Relaxed structures: VNi2Te3

One point defect at a time was put into VNi2Te3: Ni vacancy (8-fold site); Te-on-Ni antisite (8-fold site); V interstitial. The perfect cell has 24 atoms. Its lattice was held, and the atoms relaxed.

VNi2Te3 (P21/m), relaxed in rVV10:
{"group": "P2_1/m", "cell": {"a": 7.512, "b": 3.713, "c": 10.128, "beta": 107.67}, "sites": [["Ni", "2e", 0.0433, 0.75, 0.4333], ["Ni", "2e", 0.4037, 0.25, 0.9115], ["Te", "2e", 0.0495, 0.25, 0.8304], ["Te", "2e", 0.2847, 0.25, 0.5116], ["Te", "2e", 0.4287, 0.25, 0.1722], ["V", "2e", 0.2064, 0.75, 0.7001]]}

A neutral Ni vacancy (8-fold site) in VNi2Te3 (P21/m), 24-atom cell, relaxed in rVV10:
23
Lattice="0 -7.4269 0 7.5113 0 0.132 -3.2441 3.7134 9.5946" pbc="T T T"
Ni 4.201 -0.928 0.94
Te 2.75 -6.419 1.67
Te 6.516 -4.642 1.741
Te 2.75 -2.865 1.67
Te 6.615 -0.928 1.756
V 5.034 -2.775 3.001
V 5.034 0.918 3.001
Ni -1.056 -4.642 4.157
Ni -1.075 -0.928 4.175
Te 3.798 -4.642 4.742
Te 3.792 -0.928 4.802
Te 0.492 -2.782 4.95
Te 0.492 0.925 4.95
Ni 5.352 -2.797 5.56
Ni 5.352 0.94 5.56
V -0.752 -4.642 6.728
V -0.715 -0.928 6.772
Te -2.363 -2.784 7.964
Te -2.363 0.927 7.964
Te 1.59 2.785 8.029
Te 1.523 -0.928 8.113
Ni 0.023 -2.827 8.772
Ni 0.023 0.97 8.772

A neutral Te-on-Ni antisite (8-fold site) in VNi2Te3 (P21/m), 24-atom cell, relaxed in rVV10:
24
Lattice="0 -7.4269 0 7.5113 0 0.132 -3.2441 3.7134 9.5946" pbc="T T T"
Ni 4.247 -0.928 0.882
Te 4.565 -4.642 0.984
Te -0.249 -4.642 1.835
Te 2.469 -2.477 1.782
Te 6.574 -0.928 1.752
Te 2.469 0.621 1.782
V 4.925 -2.732 2.993
V 4.925 0.875 2.993
Ni -1.164 -4.642 4.131
Ni -1.11 -0.928 4.164
Te 3.729 -4.642 4.748
Te 3.742 -0.928 4.763
Te 0.406 -2.803 4.948
Te 0.406 0.946 4.948
Ni 5.289 -2.785 5.573
Ni 5.289 0.928 5.573
V -0.782 -4.642 6.725
V -0.797 -0.928 6.703
Te 1.629 -0.928 7.56
Te -2.318 -2.777 8.006
Te -2.318 0.921 8.006
Te 1.536 2.785 8.009
Ni 0.117 -2.661 8.862
Ni 0.117 0.804 8.862

A neutral V interstitial in VNi2Te3 (P21/m), 24-atom cell, spin-polarized, relaxed in rVV10:
25
Lattice="0 -7.4269 0 7.5113 0 0.132 -3.2441 3.7134 9.5946" pbc="T T T"
V 1.758 -0.854 0.095
Ni 4.271 -4.568 1.003
Ni 4.224 -0.854 0.971
Te 2.68 -6.369 1.837
Te 6.641 -4.568 1.823
Te 2.68 -2.766 1.837
Te 6.658 -0.854 1.759
V 5.051 -2.702 3.056
V 5.051 0.994 3.056
Ni -1.036 -4.568 4.239
Ni -0.998 -0.854 4.184
Te 3.837 -0.854 4.798
Te 3.857 -4.568 4.864
Te 0.533 -2.715 5.029
Te 0.533 1.007 5.029
Ni 5.401 -2.691 5.624
Ni 5.401 0.983 5.624
V -0.622 -0.854 6.756
V -0.708 -4.568 6.875
Te -2.37 -2.624 8.021
Te -2.37 0.916 8.021
Te 1.643 -0.854 8.103
Te 1.631 2.859 8.07
Ni 0.061 -2.714 8.877
Ni 0.061 1.006 8.877
